Relaxed crystal structures

Ni3PdSb3 (P63/mmc), relaxed in r2SCAN+rVV10:
{"group": "P6_3/mmc", "cell": {"a": 5.077, "c": 10.473}, "sites": [["Ni", "6h", 0.8398, 0.6796, 0.25], ["Pd", "2a", 0, 0, 0], ["Sb", "2c", "1/3", "2/3", 0.25], ["Sb", "4f", "1/3", "2/3", 0.5553]]}

Ni3PdSb3 (Cmcm), relaxed in r2SCAN+rVV10:
{"group": "Cmcm", "cell": {"a": 11.969, "b": 7.208, "c": 5.35}, "sites": [["Pd", "4a", 0, 0, 0], ["Ni", "8e", 0.3372, 0, 0], ["Ni", "4c", 0, 0.3251, 0.25], ["Sb", "4c", 0, 0.67, 0.25], ["Sb", "8g", 0.1854, 0.1713, 0.25]]}

Ni3PdSb3 (Cmcm), relaxed in r2SCAN+rVV10:
{"group": "Cmcm", "cell": {"a": 12.204, "b": 7.061, "c": 16.069}, "sites": [["Pd", "4a", 0, 0, 0], ["Pd", "8e", 0.3326, 0, 0], ["Ni", "8f", 0, -0.0026, 0.1699], ["Ni", "16h", 0.3396, -0.0007, 0.1703], ["Ni", "4c", 0, 0.3178, 0.25], ["Sb", "4c", 0, 0.6773, 0.25], ["Sb", "8g", 0.1774, 0.1513, 0.25], ["Ni", "8f", 0, 0.6749, 0.0886], ["Sb", "8f", 0, 0.3204, 0.0877], ["Sb", "16h", 0.1767, 0.8431, 0.0944]]}

Ni3PdSb3 (P-3m1), relaxed in r2SCAN+rVV10:
{"group": "P-3m1", "cell": {"a": 4.115, "c": 15.969}, "sites": [["Pd", "1a", 0, 0, 0], ["Pd", "1b", 0, 0, 0.5], ["Ni", "2d", "2/3", "1/3", 0.1058], ["Sb", "2d", "1/3", "2/3", 0.0949], ["Ni", "2c", 0, 0, 0.1779], ["Sb", "2d", "2/3", "1/3", 0.2632], ["Ni", "2c", 0, 0, 0.3351], ["Sb", "2d", "1/3", "2/3", 0.4121]]}

Ni3PdSb3 (P21/m), relaxed in r2SCAN+rVV10:
{"group": "P2_1/m", "cell": {"a": 7.31, "b": 7.525, "c": 17.374, "beta": 96.14}, "sites": [["Pd", "2a", 0, 0, 0], ["Sb", "2e", 0.2657, 0.25, -0.0004], ["Sb", "2e", 0.7343, 0.25, -0.0003], ["Ni", "4f", 0.3401, 0.0031, 0.1033], ["Ni", "4f", 0.7114, 0.0038, 0.1032], ["Sb", "4f", 0.0409, 0.0006, 0.1618], ["Sb", "2e", 0.5424, 0.25, 0.1693], ["Sb", "2e", 0.5411, 0.75, 0.1598], ["Ni", "2e", 0.2456, 0.25, 0.2264], ["Ni", "2e", 0.869, 0.25, 0.2258], ["Ni", "2e", 0.239, 0.75, 0.226], ["Ni", "2e", 0.8768, 0.75, 0.2264], ["Sb", "4f", 0.3217, 0.9897, 0.331], ["Sb", "4f", 0.8447, 0.9919, 0.3307], ["Pd", "2e", 0.5832, 0.25, 0.3325], ["Pd", "2e", 0.5795, 0.75, 0.3109], ["Pd", "2e", 0.09, 0.25, 0.3568], ["Ni", "4f", 0.1136, 0.5594, 0.4403], ["Ni", "4f", 0.6054, 0.553, 0.4387], ["Sb", "2e", 0.1281, 0.25, 0.5069], ["Sb", "2e", 0.6233, 0.25, 0.496]]}

Ni3PdSb3 (P-3m1), relaxed in r2SCAN+rVV10:
{"group": "P-3m1", "cell": {"a": 3.984, "c": 68.945}, "sites": [["Ni", "1a", 0, 0, 0], ["Ni", "2d", "1/3", "2/3", 0.0118], ["Ni", "2d", "2/3", "1/3", 0.0222], ["Ni", "2c", 0, 0, 0.0345], ["Ni", "2d", "1/3", "2/3", 0.046], ["Sb", "2d", "2/3", "1/3", 0.0591], ["Ni", "2c", 0, 0, 0.0768], ["Sb", "2d", "1/3", "2/3", 0.0963], ["Ni", "2c", 0, 0, 0.1136], ["Sb", "2d", "2/3", "1/3", 0.1321], ["Ni", "2c", 0, 0, 0.1502], ["Sb", "2d", "1/3", "2/3", 0.1685], ["Ni", "2c", 0, 0, 0.1867], ["Sb", "2d", "2/3", "1/3", 0.2049], ["Ni", "2c", 0, 0, 0.2231], ["Sb", "2d", "1/3", "2/3", 0.2412], ["Ni", "2c", 0, 0, 0.2595], ["Sb", "2d", "2/3", "1/3", 0.2778], ["Ni", "2c", 0, 0, 0.296], ["Sb", "2d", "1/3", "2/3", 0.3135], ["Pd", "2c", 0, 0, 0.3351], ["Sb", "2d", "2/3", "1/3", 0.3561], ["Pd", "2c", 0, 0, 0.377], ["Sb", "2d", "1/3", "2/3", 0.398], ["Pd", "2c", 0, 0, 0.4189], ["Sb", "2d", "2/3", "1/3", 0.4398], ["Pd", "2c", 0, 0, 0.4608], ["Sb", "2d", "1/3", "2/3", 0.4825], ["Ni", "1b", 0, 0, 0.5]]}

Ni3PdSb3 (Pbcm), relaxed in r2SCAN+rVV10:
{"group": "Pbcm", "cell": {"a": 13.662, "b": 6.765, "c": 5}, "sites": [["Ni", "4c", 0.0736, 0.25, 0], ["Sb", "4d", 0.0708, 0.5848, 0.25], ["Ni", "4c", 0.2159, 0.75, 0], ["Sb", "4d", 0.2207, 0.0884, 0.25], ["Ni", "4c", 0.3644, 0.25, 0], ["Sb", "4d", 0.3608, 0.5747, 0.25], ["Pd", "4d", 0.4625, 0.9073, 0.25]]}

Ni3PdSb3 (C2/c), relaxed in r2SCAN+rVV10:
{"group": "C2/c", "cell": {"a": 12.416, "b": 7.066, "c": 6.742, "beta": 128.47}, "sites": [["Pd", "4d", 0.25, 0.25, 0.5], ["Ni", "8f", 0.08, 0.2449, -0.0071], ["Ni", "4e", 0, 0.0895, 0.25], ["Sb", "4e", 0, 0.4417, 0.25], ["Sb", "8f", 0.1716, 0.9009, 0.2585]]}

Ni3PdSb3 (R-3m), relaxed in r2SCAN+rVV10:
{"group": "R-3m", "cell": {"a": 3.962, "c": 209.502}, "sites": [["Ni", "3a", 0, 0, 0], ["Ni", "6c", "1/3", "2/3", 0.0036], ["Ni", "6c", "2/3", "1/3", 0.0078], ["Ni", "6c", 0, 0, 0.011], ["Ni", "6c", "1/3", "2/3", 0.015], ["Sb", "6c", "2/3", "1/3", 0.0203], ["Ni", "6c", "1/3", "2/3", 0.0269], ["Sb", "6c", 0, 0, 0.0328], ["Ni", "6c", "1/3", "2/3", 0.0388], ["Sb", "6c", "2/3", "1/3", 0.0448], ["Ni", "6c", "1/3", "2/3", 0.0509], ["Sb", "6c", 0, 0, 0.0569], ["Ni", "6c", "1/3", "2/3", 0.0629], ["Sb", "6c", "2/3", "1/3", 0.069], ["Ni", "6c", "1/3", "2/3", 0.075], ["Sb", "6c", 0, 0, 0.081], ["Ni", "6c", "1/3", "2/3", 0.087], ["Sb", "6c", "2/3", "1/3", 0.0931], ["Ni", "6c", "1/3", "2/3", 0.0991], ["Sb", "6c", 0, 0, 0.1049], ["Pd", "6c", "1/3", "2/3", 0.112], ["Sb", "6c", "2/3", "1/3", 0.119], ["Pd", "6c", "1/3", "2/3", 0.1259], ["Sb", "6c", 0, 0, 0.1329], ["Pd", "6c", "1/3", "2/3", 0.1398], ["Sb", "6c", "2/3", "1/3", 0.1467], ["Pd", "6c", "1/3", "2/3", 0.1537], ["Sb", "6c", 0, 0, 0.1609], ["Ni", "3b", 0, 0, 0.5]]}

Ni3PdSb3 (R-3m), relaxed in r2SCAN+rVV10:
{"group": "R-3m", "cell": {"a": 3.978, "c": 51.608}, "sites": [["Ni", "3a", 0, 0, 0], ["Ni", "6c", "1/3", "2/3", 0.0143], ["Sb", "6c", "2/3", "1/3", 0.0357], ["Ni", "6c", "1/3", "2/3", 0.0624], ["Sb", "6c", 0, 0, 0.0857], ["Pd", "6c", "1/3", "2/3", 0.1139], ["Sb", "6c", "2/3", "1/3", 0.1433], ["Ni", "3b", 0, 0, 0.5]]}

Ni3PdSb3 (P63mc), relaxed in r2SCAN:
{"group": "P6_3mc", "cell": {"a": 3.923, "c": 18.1}, "sites": [["Sb", "2a", 0, 0, 0], ["Ni", "2b", "1/3", "2/3", 0.0617], ["Ni", "2b", "2/3", "1/3", 0.1231], ["Sb", "2a", 0, 0, 0.1799], ["Pd", "2b", "2/3", "1/3", 0.2743], ["Sb", "2b", "1/3", "2/3", 0.3553], ["Ni", "2b", "2/3", "1/3", 0.4221]]}

Ni3PdSb3 (R-3m), relaxed in r2SCAN:
{"group": "R-3m", "cell": {"a": 3.983, "c": 52.134}, "sites": [["Ni", "3a", 0, 0, 0], ["Ni", "6c", "1/3", "2/3", 0.0148], ["Sb", "6c", "2/3", "1/3", 0.0347], ["Pd", "6c", "1/3", "2/3", 0.066], ["Sb", "6c", 0, 0, 0.0946], ["Ni", "6c", "1/3", "2/3", 0.1178], ["Sb", "6c", "2/3", "1/3", 0.1421], ["Ni", "3b", 0, 0, 0.5]]}

Ni3PdSb3 (Pmn21), relaxed in r2SCAN+rVV10:
{"group": "Pmn2_1", "cell": {"a": 3.865, "b": 18.006, "c": 6.781}, "sites": [["Ni", "2a", 0, 0.0702, 0.0007], ["Ni", "2a", 0, 0.2094, 0.0037], ["Ni", "2a", 0, 0.3468, 0.9944], ["Ni", "2a", 0, 0.7227, 0.3366], ["Ni", "2a", 0, 0.7856, 0.9937], ["Ni", "2a", 0, 0.9289, 1], ["Pd", "2a", 0, 0.4205, 0.3521], ["Pd", "2a", 0, 0.5791, 0.2507], ["Sb", "2a", 0, 0.1448, 0.3321], ["Sb", "2a", 0, 0.3086, 0.6228], ["Sb", "2a", 0, 0.4829, 0.9696], ["Sb", "2a", 0, 0.6927, 0.702], ["Sb", "2a", 0, 0.8588, 0.3321], ["Sb", "2a", 0, 0.9999, 0.6686]]}
